Orthorhombic Zr3Hf2TiGe2P from first principles

Zr3Hf2TiGe2P was built from Zr3Ti3Ge2P (P-62m; itself a constructed crystal) by replacing 66.7% of the Ti by Hf in an ordered pattern.

The geometry is from r2SCAN (VASP, 500 eV cutoff) under symmetry constraints. Single-point runs followed with optB86b-vdW (VASP). Values from PBEsol (Quantum ESPRESSO) and the machine-learned potential PET-OMAD-S follow a separate relaxation.

Computing times, on virtual CPUs of a shared Intel Xeon server
Method | k-points | One run
r2SCAN (VASP) | 5×5×8 | not given
r2SCAN (GPAW) | 5×5×8 | 2.6 min on 8 CPUs
PBEsol (Quantum ESPRESSO) | 5×5×8 | not given
optB86b-vdW (VASP) | 5×5×8 | not given
LAK (VASP) | 5×5×8 | not given
mBEEF (VASP) | 5×5×8 | not given
PET-OMAD-S | n/a | under 1 s on 1 CPU
One run is the wall time to compute the 9-atom cell from scratch, at fixed geometry with those k-points, plus any analysis of its bands, orbitals and charges, which differs between methods.

The formation energy's elemental references include orthorhombic P. The density of states is a broadened average over interpolated bands, and can be 20% or more from the value at the Fermi level itself.

data_Zr3Hf2TiGe2P
_symmetry_space_group_name_H-M 'Amm2'
_symmetry_Int_Tables_number 38
_cell_length_a 3.753
_cell_length_b 12.469
_cell_length_c 7.16
_cell_angle_alpha 90
_cell_angle_beta 90
_cell_angle_gamma 90
loop_
_atom_site_label
_atom_site_fract_x
_atom_site_fract_y
_atom_site_fract_z
P1 0 0 0.0118
Hf1 0.5 0.3762 0.3768
Ti1 0.5 0 0.2463
Ge1 0.5 0.1646 0.4958
Zr1 0 0.1991 0.2014
Zr2 0 0 0.594

Formation energy (eV/atom): r2SCAN gives −0.958, PBEsol gives −0.952, PET-OMAD-S gives −0.938
Volume per atom (Å³): r2SCAN gives 18.61, PBEsol gives 18.17, PET-OMAD-S gives 18.22
Bulk modulus (GPa): PET-OMAD-S gives 125
Density of states within 0.4 eV of E_F (states/eV per atom): r2SCAN gives 0.38, PBEsol gives 0.44, optB86b-vdW gives 0.45

It has no band gap in r2SCAN, and the states at the Fermi level are mainly Zr d, Hf d and Ti d.

At 0 K, PET-OMAD-S finds no imaginary vibration in a supercell of 18 atoms. Its r2SCAN energy of mixing from Zr3Ti3Ge2P and Zr3Hf3Ge2P in the P-62m structure is +7 meV/atom.